Relaxed structures from a DFT study of MeOH adsorbed on hydroxylated hexagonal La2O3(0001), with 10.0 OH per nm²

They can include metastable forms and reference structures, such as a clean host or a free molecule. Learned potentials proposed many of the starting structures, and made any amorphous part.

A slab (CH16La36O61), relaxed in r2SCAN+rVV10 with the first 45 atoms held:
114
Lattice="11.7859 0 0 -5.893 10.2069 0 0 0 29" pbc="T T F"
O 1.963 1.134 5
O 5.891 1.134 5
O 9.82 1.134 5
O -0.001 4.536 5
O 3.927 4.536 5
O 7.856 4.536 5
O -1.966 7.938 5
O 1.963 7.938 5
O 5.891 7.938 5
La -0.001 2.267 5.603
La 3.928 2.267 5.603
La 7.856 2.267 5.603
La -1.965 5.67 5.603
La 1.963 5.67 5.603
La 5.892 5.67 5.603
La -3.93 9.072 5.603
La -0.001 9.072 5.603
La 3.928 9.072 5.603
O 3.926 0 7.106
O 7.855 0 7.106
O 11.784 0 7.106
O 1.962 3.402 7.106
O 5.891 3.402 7.106
O 9.82 3.402 7.106
O -0.002 6.805 7.106
O 3.926 6.805 7.106
O 7.855 6.805 7.106
La 1.96 1.131 8.585
La 5.888 1.131 8.585
La 9.817 1.131 8.585
La -0.005 4.533 8.585
La 3.924 4.533 8.585
La 7.853 4.533 8.585
La -1.969 7.936 8.585
La 1.96 7.936 8.585
La 5.888 7.936 8.585
O -0.004 2.265 9.241
O 3.924 2.265 9.241
O 7.853 2.265 9.241
O -1.968 5.668 9.241
O 1.96 5.668 9.241
O 5.889 5.668 9.241
O -3.933 9.07 9.241
O -0.004 9.07 9.241
O 3.924 9.07 9.241
O 5.875 1.058 11.012
O 1.885 1.157 11.044
O 9.897 1.177 11.041
O 5.887 7.933 10.96
O 3.97 4.571 11.107
O 7.783 4.562 11.085
O -1.904 7.875 11.103
O 1.94 7.921 11.133
O -0.006 4.552 11.245
La 3.893 2.222 11.681
La 7.858 2.211 11.689
La -2.063 5.635 11.74
La 2.034 5.65 11.741
La 5.889 5.777 11.726
La -3.947 9.057 11.726
La -0.01 9.087 11.671
La 3.991 9.113 11.744
La -0.003 2.254 11.808
O 5.841 2.795 13.21
O -5.698 9.87 13.238
O 2.413 3.202 13.312
O 9.22 3.237 13.333
O -4.018 7.091 13.277
O 4.046 7.286 13.305
O 3.67 0.122 13.352
O 8.158 0.246 13.406
H 5.868 3.666 13.683
O 0.043 8.709 14.019
O -1.616 5.849 14.109
O 1.714 5.857 14.107
O 5.839 5.204 14.237
O -0.096 2.342 14.447
La 1.888 1.162 14.629
La 5.908 7.775 14.737
La 5.845 0.811 14.779
La 3.664 4.609 14.83
La 8.075 4.731 14.772
La 9.595 1.435 14.909
La 2.111 8.037 14.873
La -1.97 7.985 14.951
La 0.023 4.626 15.137
O 4.005 2.297 15.669
O 7.355 2.548 15.726
O -4.095 9.249 15.789
O 4.392 9.46 15.77
O 3.921 6.659 16.207
O 7.989 6.554 16.332
O 0.068 6.898 16.292
O -1.915 3.654 16.378
O 1.69 9.967 16.377
H 3.868 2.212 16.618
H 3.92 9.344 16.603
O -1.195 9.732 16.55
H 7.47 2.308 16.652
O 1.978 4.191 16.722
H -4.043 9.075 16.732
H 0.997 9.822 17.034
H -1.904 10.187 17.015
O 1.71 1.732 17.225
H 1.818 2.747 17.185
H 3.958 6.696 17.166
H -0.022 7.323 17.15
H 9.571 3.786 17.281
H -3.77 6.579 17.291
H 1.966 4.904 17.368
H 0.15 0.445 17.566
H -0.275 2.164 17.68
C 0.502 1.423 17.906
H 0.657 1.391 18.99

A slab (CH16La36O61), relaxed in r2SCAN+rVV10 with the first 45 atoms held:
114
Lattice="11.7859 0 0 -5.893 10.2069 0 0 0 29" pbc="T T F"
O 1.963 1.134 5
O 5.891 1.134 5
O 9.82 1.134 5
O -0.001 4.536 5
O 3.927 4.536 5
O 7.856 4.536 5
O -1.966 7.938 5
O 1.963 7.938 5
O 5.891 7.938 5
La -0.001 2.267 5.603
La 3.928 2.267 5.603
La 7.856 2.267 5.603
La -1.965 5.67 5.603
La 1.963 5.67 5.603
La 5.892 5.67 5.603
La -3.93 9.072 5.603
La -0.001 9.072 5.603
La 3.928 9.072 5.603
O 3.926 0 7.106
O 7.855 0 7.106
O 11.784 0 7.106
O 1.962 3.402 7.106
O 5.891 3.402 7.106
O 9.82 3.402 7.106
O -0.002 6.805 7.106
O 3.926 6.805 7.106
O 7.855 6.805 7.106
La 1.96 1.131 8.585
La 5.888 1.131 8.585
La 9.817 1.131 8.585
La -0.005 4.533 8.585
La 3.924 4.533 8.585
La 7.853 4.533 8.585
La -1.969 7.936 8.585
La 1.96 7.936 8.585
La 5.888 7.936 8.585
O -0.004 2.265 9.241
O 3.924 2.265 9.241
O 7.853 2.265 9.241
O -1.968 5.668 9.241
O 1.96 5.668 9.241
O 5.889 5.668 9.241
O -3.933 9.07 9.241
O -0.004 9.07 9.241
O 3.924 9.07 9.241
O 5.882 1.049 11.016
O 1.891 1.162 11.038
O 9.888 1.173 11.048
O 5.883 7.932 10.961
O 3.97 4.571 11.101
O 7.78 4.573 11.077
O -1.913 7.883 11.121
O 1.94 7.91 11.133
O 0.003 4.557 11.251
La 3.905 2.216 11.673
La 7.859 2.224 11.69
La -2.059 5.626 11.747
La 5.885 5.776 11.726
La -3.964 9.079 11.738
La -0.002 9.073 11.66
La -0.003 2.246 11.807
La 2.042 5.648 11.753
La 3.992 9.11 11.752
O 5.847 2.797 13.198
O 6.023 9.866 13.216
O 2.491 3.18 13.329
O 9.213 3.283 13.314
O -4.033 7.146 13.298
O 4.043 7.263 13.309
O 3.647 0.15 13.411
O 8.124 0.278 13.448
H 5.881 3.664 13.679
O 0.045 8.687 14.005
O 1.735 5.81 14.143
O -1.647 5.874 14.113
O 5.852 5.202 14.239
O -0.074 2.356 14.358
La 5.891 0.801 14.74
La 1.948 1.294 14.717
La 5.904 7.809 14.716
La 8.079 4.737 14.8
La 9.655 1.452 14.887
La 3.686 4.59 14.852
La -2 8.024 14.903
La 2.094 7.991 14.916
La -0.004 4.637 15.179
O 4.168 2.273 15.707
O 7.4 2.502 15.7
O 4.232 9.376 15.679
O -4.151 9.409 15.901
O 3.893 6.594 16.263
O -3.853 6.706 16.305
O 0.07 6.893 16.276
O 1.847 3.553 16.403
O -1.943 3.742 16.364
O -1.189 9.686 16.549
H 7.578 2.38 16.64
H 4.08 9.228 16.617
O 1.493 9.792 16.568
H 4.072 2.251 16.663
H -4.082 8.816 16.658
H 0.63 9.655 17
H -1.929 10.089 17.009
H -0.022 7.29 17.147
H 8.24 0.47 17.228
H 9.573 3.303 17.176
H 8.037 6.484 17.235
H 3.867 6.63 17.223
H 1.952 3.502 17.356
O 8.977 1.176 17.548
H 10.824 0.622 18.307
C 9.76 0.602 18.573
H 3.578 9.765 18.753
H 9.633 1.147 19.515

A slab (CH16La36O61), relaxed in r2SCAN+rVV10 with the first 45 atoms held:
114
Lattice="11.7859 0 0 -5.893 10.2069 0 0 0 29" pbc="T T F"
O 1.963 1.134 5
O 5.891 1.134 5
O 9.82 1.134 5
O -0.001 4.536 5
O 3.927 4.536 5
O 7.856 4.536 5
O -1.966 7.938 5
O 1.963 7.938 5
O 5.891 7.938 5
La -0.001 2.267 5.603
La 3.928 2.267 5.603
La 7.856 2.267 5.603
La -1.965 5.67 5.603
La 1.963 5.67 5.603
La 5.892 5.67 5.603
La -3.93 9.072 5.603
La -0.001 9.072 5.603
La 3.928 9.072 5.603
O 3.926 0 7.106
O 7.855 0 7.106
O 11.784 0 7.106
O 1.962 3.402 7.106
O 5.891 3.402 7.106
O 9.82 3.402 7.106
O -0.002 6.805 7.106
O 3.926 6.805 7.106
O 7.855 6.805 7.106
La 1.96 1.131 8.585
La 5.888 1.131 8.585
La 9.817 1.131 8.585
La -0.005 4.533 8.585
La 3.924 4.533 8.585
La 7.853 4.533 8.585
La -1.969 7.936 8.585
La 1.96 7.936 8.585
La 5.888 7.936 8.585
O -0.004 2.265 9.241
O 3.924 2.265 9.241
O 7.853 2.265 9.241
O -1.968 5.668 9.241
O 1.96 5.668 9.241
O 5.889 5.668 9.241
O -3.933 9.07 9.241
O -0.004 9.07 9.241
O 3.924 9.07 9.241
O 5.882 1.049 11.015
O 1.89 1.161 11.039
O 9.888 1.173 11.048
O 5.883 7.933 10.961
O 3.971 4.57 11.101
O 7.78 4.572 11.078
O -1.915 7.883 11.121
O 1.939 7.91 11.134
O 0.003 4.557 11.25
La 3.905 2.215 11.674
La 7.859 2.223 11.69
La -2.059 5.626 11.746
La 5.884 5.777 11.727
La -3.966 9.079 11.739
La -0.003 9.073 11.66
La -0.004 2.246 11.806
La 2.042 5.647 11.751
La 3.991 9.11 11.752
O 5.847 2.793 13.2
O 6.018 9.866 13.218
O 2.492 3.18 13.328
O 9.214 3.281 13.314
O -4.036 7.147 13.3
O 4.043 7.261 13.307
O 3.644 0.15 13.412
O 8.124 0.276 13.447
H 5.88 3.661 13.678
O 0.042 8.687 14.004
O 1.732 5.808 14.14
O -1.65 5.874 14.112
O 5.851 5.2 14.237
O -0.073 2.357 14.357
La 5.893 0.799 14.744
La 1.948 1.295 14.718
La 5.901 7.81 14.718
La 3.685 4.589 14.85
La 8.077 4.735 14.799
La 9.658 1.451 14.884
La -2.003 8.024 14.903
La 2.092 7.99 14.91
La -0.006 4.638 15.178
O 4.168 2.272 15.708
O 7.405 2.499 15.7
O 4.229 9.378 15.684
O -4.151 9.409 15.9
O 3.891 6.592 16.26
O -3.858 6.702 16.303
O 0.067 6.892 16.275
O 1.847 3.554 16.401
O -1.942 3.744 16.364
H 7.585 2.366 16.639
H 4.038 9.237 16.616
O -1.189 9.685 16.55
O 1.501 9.783 16.568
H 4.073 2.252 16.665
H -4.085 8.824 16.663
H 0.638 9.644 17
H -1.93 10.089 17.009
H -0.02 7.293 17.144
H 9.562 3.31 17.175
H 8.03 6.487 17.235
H 3.859 6.636 17.219
H 8.266 0.46 17.253
H 1.955 3.502 17.353
O 8.978 1.184 17.567
H 4.515 10.127 18.422
C 9.691 0.71 18.689
H 10.26 1.534 19.125
H 9.014 0.315 19.455

A slab (CH16La36O61), relaxed in r2SCAN+rVV10 with the first 45 atoms held:
114
Lattice="11.7859 0 0 -5.893 10.2069 0 0 0 29" pbc="T T F"
O 1.963 1.134 5
O 5.891 1.134 5
O 9.82 1.134 5
O -0.001 4.536 5
O 3.927 4.536 5
O 7.856 4.536 5
O -1.966 7.938 5
O 1.963 7.938 5
O 5.891 7.938 5
La -0.001 2.267 5.603
La 3.928 2.267 5.603
La 7.856 2.267 5.603
La -1.965 5.67 5.603
La 1.963 5.67 5.603
La 5.892 5.67 5.603
La -3.93 9.072 5.603
La -0.001 9.072 5.603
La 3.928 9.072 5.603
O 3.926 0 7.106
O 7.855 0 7.106
O 11.784 0 7.106
O 1.962 3.402 7.106
O 5.891 3.402 7.106
O 9.82 3.402 7.106
O -0.002 6.805 7.106
O 3.926 6.805 7.106
O 7.855 6.805 7.106
La 1.96 1.131 8.585
La 5.888 1.131 8.585
La 9.817 1.131 8.585
La -0.005 4.533 8.585
La 3.924 4.533 8.585
La 7.853 4.533 8.585
La -1.969 7.936 8.585
La 1.96 7.936 8.585
La 5.888 7.936 8.585
O -0.004 2.265 9.241
O 3.924 2.265 9.241
O 7.853 2.265 9.241
O -1.968 5.668 9.241
O 1.96 5.668 9.241
O 5.889 5.668 9.241
O -3.933 9.07 9.241
O -0.004 9.07 9.241
O 3.924 9.07 9.241
O 5.879 1.042 11.009
O 1.897 1.164 11.02
O 9.879 1.191 11.042
O 5.884 7.939 10.952
O 3.983 4.559 11.115
O 7.783 4.576 11.083
O 1.943 7.905 11.136
O -1.91 7.877 11.15
O -0.008 4.557 11.258
La 3.907 2.205 11.674
La 7.842 2.223 11.693
La 2.042 5.637 11.741
La 5.886 5.791 11.735
La -3.983 9.092 11.723
La 0.012 9.07 11.674
La 3.995 9.125 11.744
La 0.002 2.234 11.807
La -2.059 5.62 11.759
O 5.82 2.735 13.242
O 6.01 9.938 13.181
O 2.461 3.154 13.303
O 9.174 3.28 13.347
O -4.043 7.183 13.312
O 4.081 7.272 13.289
O 3.597 0.089 13.425
O 8.134 0.253 13.396
H 5.909 3.615 13.685
O 0.04 8.642 14.029
O 1.758 5.788 14.108
O 5.889 5.18 14.217
O -1.651 5.888 14.166
O -0.108 2.387 14.367
La 1.902 1.304 14.718
La 5.896 0.744 14.822
La 3.714 4.542 14.818
La 5.88 7.788 14.771
La -2.122 8.082 14.773
La 9.617 1.428 14.864
La 8.087 4.73 14.854
La 2.152 7.983 14.871
La 0.029 4.64 15.168
O 4.134 2.184 15.74
O 7.4 2.508 15.729
O 4.359 9.448 15.744
O -4.145 9.405 15.861
O 3.942 6.584 16.16
O 7.918 6.697 16.298
O -1.903 3.649 16.401
O 1.911 3.588 16.38
O 1.718 9.941 16.377
O 0.513 6.801 16.508
H 3.813 2.317 16.638
H 3.901 9.356 16.589
O -1.104 9.456 16.553
H 7.514 2.264 16.654
H -4.088 8.948 16.705
H 0.006 7.514 16.922
H 1.053 9.719 17.042
H 3.652 6.478 17.079
H -1.728 9.89 17.142
H -2.07 3.61 17.346
H 1.985 3.97 17.268
H -3.831 6.64 17.257
H 1.496 6.21 17.634
O 2.147 5.801 18.288
C 1.779 6.237 19.581
H 1.817 7.33 19.668
H 0.767 5.908 19.849
H 2.479 5.812 20.302

A slab (CH16La36O61), relaxed in r2SCAN+rVV10 with the first 45 atoms held:
114
Lattice="11.7859 0 0 -5.893 10.2069 0 0 0 29" pbc="T T F"
O 1.963 1.134 5
O 5.891 1.134 5
O 9.82 1.134 5
O -0.001 4.536 5
O 3.927 4.536 5
O 7.856 4.536 5
O -1.966 7.938 5
O 1.963 7.938 5
O 5.891 7.938 5
La -0.001 2.267 5.603
La 3.928 2.267 5.603
La 7.856 2.267 5.603
La -1.965 5.67 5.603
La 1.963 5.67 5.603
La 5.892 5.67 5.603
La -3.93 9.072 5.603
La -0.001 9.072 5.603
La 3.928 9.072 5.603
O 3.926 0 7.106
O 7.855 0 7.106
O 11.784 0 7.106
O 1.962 3.402 7.106
O 5.891 3.402 7.106
O 9.82 3.402 7.106
O -0.002 6.805 7.106
O 3.926 6.805 7.106
O 7.855 6.805 7.106
La 1.96 1.131 8.585
La 5.888 1.131 8.585
La 9.817 1.131 8.585
La -0.005 4.533 8.585
La 3.924 4.533 8.585
La 7.853 4.533 8.585
La -1.969 7.936 8.585
La 1.96 7.936 8.585
La 5.888 7.936 8.585
O -0.004 2.265 9.241
O 3.924 2.265 9.241
O 7.853 2.265 9.241
O -1.968 5.668 9.241
O 1.96 5.668 9.241
O 5.889 5.668 9.241
O -3.933 9.07 9.241
O -0.004 9.07 9.241
O 3.924 9.07 9.241
O 5.885 1.025 11.014
O 1.899 1.173 11.023
O 9.879 1.181 11.044
O 5.876 7.942 10.95
O 3.989 4.561 11.103
O 7.793 4.577 11.077
O 1.934 7.906 11.13
O -1.909 7.882 11.151
O -0.014 4.566 11.261
La 3.92 2.208 11.668
La 7.848 2.226 11.684
La 2.046 5.638 11.733
La 5.895 5.791 11.73
La -3.988 9.097 11.714
La 0.009 9.059 11.693
La 3.984 9.113 11.748
La -0.003 2.243 11.788
La -2.066 5.628 11.781
O 5.856 2.736 13.208
O 5.98 9.92 13.197
O 2.49 3.185 13.301
O 9.193 3.279 13.335
O -4.04 7.194 13.266
O 4.056 7.254 13.306
O 3.612 0.106 13.405
O 8.124 0.226 13.401
H 5.91 3.618 13.658
O 1.729 5.803 14.084
O 0.014 8.584 14.099
O 5.889 5.165 14.184
O -1.673 5.89 14.223
O -0.077 2.388 14.32
La 1.944 1.335 14.704
La 5.925 0.746 14.783
La 9.665 1.414 14.822
La 3.719 4.588 14.803
La 5.885 7.813 14.764
La -2.187 8.089 14.789
La 8.073 4.702 14.882
La 2.143 7.959 14.92
La 0.037 4.619 15.153
O 4.22 2.304 15.658
O 7.458 2.451 15.735
O 4.315 9.438 15.782
O -4.167 9.45 15.894
O 4.008 6.585 16.174
O 7.686 6.665 16.233
O 1.874 3.453 16.347
O -1.859 3.602 16.388
O 1.658 9.87 16.425
H 4.058 2.312 16.606
H 3.814 9.412 16.608
O -1.24 9.805 16.556
H 7.562 2.173 16.652
O 0.848 6.516 16.702
H -4.189 9.033 16.76
H 3.916 0.08 16.939
H -3.534 6.781 17.006
H 4.008 6.678 17.129
H -0.606 6.961 17.077
H 0.979 9.719 17.095
H 1.914 3.487 17.306
H -2.071 3.588 17.324
O -1.532 7.321 17.268
H -1.362 8.296 17.32
C 1.437 6.494 17.972
H 2.136 5.648 18.087
H 2.01 7.414 18.18
H 0.685 6.409 18.771
